Orthorhombic Rb8Na4Bi3As from first principles

Rb8Na4Bi3As was built from K2NaBi (P63/mmc; itself a constructed crystal) by replacing K by Rb, then replacing 25% of the Bi by As in an ordered pattern.

The geometry is from PBEsol (our DFT code, 420 eV cutoff) under symmetry constraints. Single-point runs followed with the hybrid HSE06 (VASP). Values from the machine-learned potential MACE-MPA-0 and r2SCAN (our DFT code) follow a separate relaxation.

Computing times, on virtual CPUs of a shared AMD EPYC server
Method | k-points | One run
PBEsol (our DFT code) | 4×4×4 | 2.1 min on 1 CPU
r2SCAN (our DFT code) | 4×4×4 | 2 min on 2 CPUs
HLE17 (VASP) | 4×4×4 | not given
HSEsol (VASP) | 2×2×2 | not given
HSE06 (VASP) | 2×2×2 | not given
MACE-MPA-0 | n/a | under 1 s on 1 CPU
One run is the wall time to compute the 16-atom cell from scratch, at fixed geometry with those k-points, plus any analysis of its bands, orbitals and charges, which differs between methods.

Spin-orbit coupling is left out of the properties listed below, though the crystal holds Bi.

Property | PBEsol | HSE06 | MACE-MPA-0 | r2SCAN
Band gap (eV) | 0.00 | 0.40 | n/a | 0.30
Formation energy (eV/atom) | −0.362 | n/a | −0.360 | −0.492
Volume per atom (Å³) | 40.58 | n/a | 43.91 | 41.68
Bulk modulus (GPa) | 13 | n/a | 10 | 13
Harmonic-mean electron mass (m_e) | n/a | n/a | n/a | 0.103
Harmonic-mean hole mass (m_e) | n/a | n/a | n/a | 0.63

It has no band gap in PBEsol.

At 0 K, PBEsol finds no imaginary vibration at the zone centre. Its PBEsol energy of mixing from Rb2NaBi and Rb2NaAs in the P63/mmc structure is +7 meV/atom.

The crystal is orthorhombic, Imm2 (No. 44), with a = 5.698 Å, b = 23.158 Å, c = 9.841 Å. Its sites are Na 2a (0, 0, 0.010), 2b (1/2, 0, 0.486), 4d (0, 0.2502, 0.001); Rb 4d (0, 0.3352, 0.668), 4d (0, 0.1675, 0.666), 4d (0, 0.0798, 0.326), 4d (0, 0.4200, 0.341); As 2b (1/2, 0, 0.166); Bi 2a (0, 0, 0.666), 4d (0, 0.2493, 0.334).